Relaxed structures from a DFT study of these cases:
- rutile TiO2 with 1 W for Ti and 2 N for O in 8 formula units; lowest arrangement found, stress-free
- anatase TiO2 with 1 W for Ti and 2 N for O in 8 formula units; lowest arrangement found, stress-free
- α-PbO2-type TiO2 with 1 W for Ti and 2 N for O in 8 formula units; lowest arrangement found, stress-free

They can include metastable forms, forms that only their symmetry keeps from distorting, and reference structures, such as a clean host or a free molecule. Many lattices were held, and may come from another functional. Learned potentials proposed many of the starting structures, and made any amorphous part.

A crystal, started in the rutile structure (Ti7WN2O14), loosely relaxed in PBEsol with the lattice free:
{"group": "Cm", "cell": {"a": 13.521, "b": 6.495, "c": 6.591, "beta": 119.17}, "sites": [["N", "2a", 0.1267, 0, 0.3261], ["N", "2a", 0.3732, 0, 0.5731], ["O", "2a", 0.1233, 0, 0.9287], ["O", "2a", 0.124, 0.5, 0.8184], ["O", "2a", 0.1269, 0.5, 0.4297], ["O", "2a", 0.373, 0.5, 0.6755], ["O", "2a", 0.3756, 0.5, 0.0699], ["O", "2a", 0.3762, 0, 0.182], ["O", "4b", 0.0007, 0.305, 0.0024], ["O", "4b", 0.2499, 0.3041, 0.2429], ["O", "4b", 0.2499, 0.1961, 0.7592], ["O", "4b", 0.4991, 0.3049, 0.5004], ["Ti", "2a", 0.0011, 0.5, 0.4972], ["Ti", "2a", 0.1221, 0.5, 0.1024], ["Ti", "2a", 0.1262, 0, 0.6404], ["Ti", "2a", 0.2505, 0.5, 0.7316], ["Ti", "2a", 0.3744, 0, 0.8881], ["Ti", "2a", 0.3784, 0.5, 0.3597], ["Ti", "2a", 0.4998, 0.5, 0.9977], ["W", "2a", 0.2503, 0, 0.2829]]}

A crystal, started in the rutile structure (2 N, 14 O, 7 Ti and 1 W atoms), loosely relaxed in PBEsol with the lattice free:
24
Lattice="4.6457 4.6577 -0.0151 4.6074 -4.6192 0.0016 -4.6177 -0.0084 -5.8952" pbc="T T T"
O 1.381 -3.154 -5.875
W 2.243 -2.034 -4.548
Ti 2.301 2.281 -4.477
O 0.881 3.82 -4.451
N 0.84 -0.826 -4.437
O -0.979 0.963 -4.446
O 3.69 1.014 -4.432
O 3.173 -1.38 -2.998
Ti -0.097 0.108 -3.016
Ti 4.688 0.097 -2.992
O 1.347 1.507 -2.987
O 3.159 3.32 -2.971
O 1.358 -3.185 -2.938
Ti 2.316 2.407 -1.582
O 3.672 -3.625 -1.454
Ti 2.235 -2.314 -1.478
O 0.88 -0.82 -1.51
O 5.444 -0.827 -1.491
O 3.649 0.981 -1.533
Ti 0.045 0.034 -0.069
O 3.131 -1.344 -0.017
N 7.804 -1.287 -0.013
Ti 4.448 0.036 -0.05
O 5.978 1.509 -0.041

A crystal, started in the rutile structure (Ti7WN2O14), relaxed in PBEsol with the lattice free:
{"group": "Cm", "cell": {"a": 13.534, "b": 6.506, "c": 6.587, "beta": 119.07}, "sites": [["N", "2a", 0.1142, 0, 0.9259], ["N", "2a", 0.1184, 0, 0.3235], ["O", "2a", 0.1169, 0.5, 0.817], ["O", "2a", 0.1181, 0.5, 0.4253], ["O", "2a", 0.3636, 0.5, 0.6699], ["O", "2a", 0.3663, 0.5, 0.0659], ["O", "2a", 0.3679, 0, 0.5698], ["O", "2a", 0.3708, 0, 0.1797], ["O", "4b", 0.2428, 0.306, 0.2443], ["O", "4b", 0.2436, 0.1955, 0.7514], ["O", "4b", 0.4908, 0.1963, 0.9969], ["O", "4b", 0.492, 0.304, 0.4977], ["Ti", "2a", 0.1229, 0, 0.6338], ["Ti", "2a", 0.126, 0.5, 0.1189], ["Ti", "2a", 0.2488, 0.5, 0.7566], ["Ti", "2a", 0.2501, 0, 0.2459], ["Ti", "2a", 0.3694, 0, 0.8572], ["Ti", "2a", 0.374, 0.5, 0.3898], ["Ti", "2a", 0.4989, 0, 0.4881], ["W", "2a", 0.0095, 0, 0.0258]]}

A crystal, started in the rutile structure (Ti7WN2O14), relaxed in r2SCAN+rVV10 with the lattice free:
{"group": "Cm", "cell": {"a": 13.561, "b": 6.494, "c": 6.573, "beta": 118.91}, "sites": [["N", "2a", 0.1147, 0, 0.9263], ["N", "2a", 0.1181, 0, 0.3222], ["O", "2a", 0.1174, 0.5, 0.8178], ["O", "2a", 0.1182, 0.5, 0.4253], ["O", "2a", 0.3643, 0.5, 0.6705], ["O", "2a", 0.3668, 0.5, 0.0662], ["O", "2a", 0.3686, 0, 0.5701], ["O", "2a", 0.3711, 0, 0.1793], ["O", "4b", 0.2432, 0.306, 0.2449], ["O", "4b", 0.2438, 0.1956, 0.7509], ["O", "4b", 0.4912, 0.1959, 0.9968], ["O", "4b", 0.4923, 0.304, 0.4978], ["Ti", "2a", 0.1213, 0, 0.6318], ["Ti", "2a", 0.1246, 0.5, 0.1198], ["Ti", "2a", 0.2488, 0.5, 0.7575], ["Ti", "2a", 0.2503, 0, 0.2461], ["Ti", "2a", 0.3682, 0, 0.8573], ["Ti", "2a", 0.3725, 0.5, 0.3881], ["Ti", "2a", 0.4988, 0, 0.4894], ["W", "2a", 0.0101, 0, 0.0255]]}

A crystal, started in the rutile structure (Ti7WN2O14), relaxed in LDA with the lattice free:
{"group": "Cm", "cell": {"a": 13.426, "b": 6.453, "c": 6.518, "beta": 119.0}, "sites": [["N", "2a", 0.1156, 0, 0.9254], ["N", "2a", 0.119, 0, 0.3227], ["O", "2a", 0.1172, 0.5, 0.818], ["O", "2a", 0.1184, 0.5, 0.4251], ["O", "2a", 0.3648, 0.5, 0.6711], ["O", "2a", 0.3663, 0.5, 0.0672], ["O", "2a", 0.3694, 0, 0.5708], ["O", "2a", 0.371, 0, 0.178], ["O", "4b", 0.2432, 0.3056, 0.2455], ["O", "4b", 0.2439, 0.1961, 0.7504], ["O", "4b", 0.4914, 0.196, 0.997], ["O", "4b", 0.4925, 0.3038, 0.4973], ["Ti", "2a", 0.1211, 0, 0.6295], ["Ti", "2a", 0.1245, 0.5, 0.1228], ["Ti", "2a", 0.2477, 0.5, 0.7544], ["Ti", "2a", 0.25, 0, 0.2478], ["Ti", "2a", 0.368, 0, 0.8617], ["Ti", "2a", 0.3725, 0.5, 0.3842], ["Ti", "2a", 0.498, 0, 0.4932], ["W", "2a", 0.0089, 0, 0.0217]]}

A crystal, started in the columbite structure (2 N, 14 O, 7 Ti and 1 W atoms), loosely relaxed in PBEsol with the lattice free:
24
Lattice="0.0098 -0.0035 4.9068 4.5936 5.5552 0.0053 -4.5298 5.5022 -0.0129" pbc="T T T"
O -1.246 2.08 0.411
N -1.03 4.873 0.427
O 3.555 4.889 0.415
O -1.197 7.635 0.404
Ti 0.056 0.963 1.248
Ti 2.324 3.741 1.245
Ti 0.037 6.484 1.203
W -2.12 3.708 1.276
O -3.479 4.843 2.032
O 1.267 2.104 2.07
O 1.102 4.887 2.055
O 1.284 7.615 2.064
N -1.208 3.408 2.849
O -0.979 6.221 2.873
O 3.588 6.184 2.86
O -1.177 8.945 2.857
Ti 2.338 7.324 3.636
Ti 0.099 4.596 3.705
Ti -2.221 7.302 3.693
Ti 0.043 10.063 3.716
O 1.292 3.427 4.534
O -3.483 6.162 4.508
O 1.1 6.194 4.52
O 1.283 8.934 4.509

A crystal, started in the columbite structure (2 N, 14 O, 7 Ti and 1 W atoms), loosely relaxed in PBEsol with the lattice free:
24
Lattice="-0.0016 0.0163 4.906 4.559 5.5388 0.0168 -4.5482 5.5298 0.0197" pbc="T T T"
O -1.278 2.112 0.396
O -1.04 4.873 0.409
O 3.486 4.898 0.388
O -1.255 7.621 0.417
Ti 0.038 0.973 1.202
Ti 2.244 3.738 1.218
Ti -0.01 6.514 1.245
Ti -2.233 3.718 1.259
O 1.208 2.141 2.046
N -3.525 4.902 2.074
O 1.031 4.882 2.071
O 1.245 7.624 2.076
O -1.258 3.427 2.877
O -1.04 6.189 2.866
O 3.502 6.2 2.902
N -1.209 8.941 2.875
W -0.009 10.098 3.597
Ti -0.002 4.579 3.694
Ti 2.262 7.338 3.715
Ti -2.253 7.355 3.664
O 1.216 3.441 4.494
O -3.531 6.239 4.538
O 1.025 6.21 4.525
O 1.193 8.989 4.532

A crystal, started in the columbite structure (2 N, 14 O, 7 Ti and 1 W atoms), loosely relaxed in PBEsol with the lattice free:
24
Lattice="0.0006 -0.017 4.9044 4.5296 5.5137 -0.0185 -4.587 5.5613 -0.0196" pbc="T T T"
O -1.291 7.647 0.337
O -1.264 2.103 0.39
O 3.475 4.831 0.36
O -1.106 4.855 0.352
Ti -0.046 0.952 1.211
Ti -2.355 3.711 1.241
Ti 2.3 3.651 1.185
Ti -0.049 6.525 1.164
O 1.219 2.052 2.005
O 0.985 4.811 2.021
O -3.575 4.869 2.017
O 1.198 7.633 2.008
O -1.269 3.468 2.827
O -1.119 6.186 2.759
O 3.471 6.157 2.807
O -1.291 8.938 2.795
Ti -2.351 7.285 3.62
Ti -0.053 10.073 3.633
W 0.099 4.593 3.728
Ti 2.255 7.322 3.652
N 1.182 3.351 4.437
N 0.981 6.142 4.439
O -3.573 6.16 4.465
O 1.182 8.942 4.461

A crystal, started in the columbite structure (2 N, 14 O, 7 Ti and 1 W atoms), loosely relaxed in PBEsol with the lattice free:
24
Lattice="-0.0135 0.008 4.9334 4.5501 5.5245 -0.0035 -4.5483 5.5232 0.0215" pbc="T T T"
O -1.283 2.11 0.425
O -1.036 4.874 0.413
O -1.279 7.623 0.443
O 3.473 4.847 0.462
Ti -2.226 3.694 1.191
Ti 2.236 3.732 1.199
Ti -0.021 6.485 1.244
Ti -0.024 0.993 1.289
O 1.208 2.122 2.108
N -3.527 4.852 2.113
O 1.012 4.867 2.088
O 1.194 7.617 2.084
O -1.273 3.448 2.894
O -1.063 6.185 2.894
O -1.252 8.916 2.928
N 3.477 6.189 2.952
W -0.049 10.262 3.562
Ti -0.027 4.576 3.689
Ti -2.28 7.322 3.731
Ti 2.159 7.404 3.725
O 1.198 3.431 4.547
O -3.522 6.183 4.6
O 0.988 6.207 4.561
O 1.181 9.003 4.574

A crystal, started in the columbite structure (2 N, 14 O, 7 Ti and 1 W atoms), loosely relaxed in PBEsol with the lattice free:
24
Lattice="0.0243 -0.0088 4.9229 4.5951 5.5487 0.0126 -4.5299 5.4946 -0.0323" pbc="T T T"
N -1.247 2.091 0.385
O -1.046 4.877 0.412
O 3.54 4.865 0.396
O -1.211 7.619 0.377
Ti 2.362 3.725 1.237
Ti 0.011 6.518 1.247
Ti 0.043 0.931 1.25
W -2.087 3.571 1.271
O -3.498 4.8 1.99
O 1.253 7.654 2.03
O 1.275 2.096 2.07
O 1.078 4.886 2.058
N -1.192 3.444 2.833
O -1.186 8.934 2.823
O -0.983 6.197 2.865
O 3.569 6.185 2.854
Ti 0.146 4.608 3.677
Ti -2.267 7.304 3.662
Ti 2.347 7.306 3.728
Ti 0.079 10.063 3.658
O 1.291 3.427 4.53
O -3.467 6.141 4.473
O 1.072 6.172 4.549
O 1.29 8.942 4.458

A crystal, started in the columbite structure (Ti7WN2O14), relaxed in PBEsol with the lattice free:
{"group": "C2", "cell": {"a": 9.109, "b": 11.093, "c": 4.894, "beta": 90.16}, "sites": [["N", "4c", 0.1322, 0.6857, 0.8343], ["O", "4c", 0.1126, 0.4323, 0.8293], ["O", "4c", 0.114, 0.054, 0.3311], ["O", "4c", 0.1142, 0.9363, 0.8311], ["O", "4c", 0.115, 0.5516, 0.3282], ["O", "4c", 0.1355, 0.1849, 0.8324], ["O", "4c", 0.1357, 0.302, 0.3323], ["O", "4c", 0.1374, 0.8064, 0.3338], ["Ti", "2a", 0, 0.0839, 0], ["Ti", "2b", 0, 0.4025, 0.5], ["Ti", "2b", 0, 0.9065, 0.5], ["Ti", "4c", 0.2455, 0.8311, 0.9985], ["Ti", "4c", 0.2458, 0.1591, 0.4941], ["W", "2a", 0, 0.5862, 0]]}

A crystal, started in the columbite structure (Ti7WN2O14), loosely relaxed in r2SCAN+rVV10 with the lattice free:
{"group": "C2", "cell": {"a": 9.103, "b": 11.099, "c": 4.899, "beta": 90.14}, "sites": [["N", "4c", 0.1315, 0.6858, 0.8338], ["O", "4c", 0.113, 0.4326, 0.8287], ["O", "4c", 0.1143, 0.0536, 0.3307], ["O", "4c", 0.1146, 0.9367, 0.8308], ["O", "4c", 0.1153, 0.551, 0.3274], ["O", "4c", 0.135, 0.1853, 0.8319], ["O", "4c", 0.1352, 0.3016, 0.3316], ["O", "4c", 0.1372, 0.8061, 0.3338], ["Ti", "2a", 0, 0.084, 0], ["Ti", "2b", 0, 0.4023, 0.5], ["Ti", "2b", 0, 0.9065, 0.5], ["Ti", "4c", 0.2458, 0.8316, 0.9988], ["Ti", "4c", 0.246, 0.1587, 0.4946], ["W", "2a", 0, 0.587, 0]]}

A crystal, started in the columbite structure (Ti7WN2O14), loosely relaxed in LDA with the lattice free:
{"group": "C2", "cell": {"a": 9.042, "b": 10.989, "c": 4.861, "beta": 90.19}, "sites": [["N", "4c", 0.1325, 0.686, 0.8335], ["O", "4c", 0.1125, 0.4324, 0.8296], ["O", "4c", 0.1137, 0.0536, 0.3316], ["O", "4c", 0.1141, 0.9366, 0.8315], ["O", "4c", 0.1152, 0.5513, 0.3291], ["O", "4c", 0.1355, 0.302, 0.3322], ["O", "4c", 0.1356, 0.1852, 0.8331], ["O", "4c", 0.1377, 0.8061, 0.3341], ["Ti", "2a", 0, 0.0829, 0], ["Ti", "2b", 0, 0.403, 0.5], ["Ti", "2b", 0, 0.9071, 0.5], ["Ti", "4c", 0.2457, 0.1598, 0.4949], ["Ti", "4c", 0.2458, 0.8305, 0.9986], ["W", "2a", 0, 0.5858, 0]]}
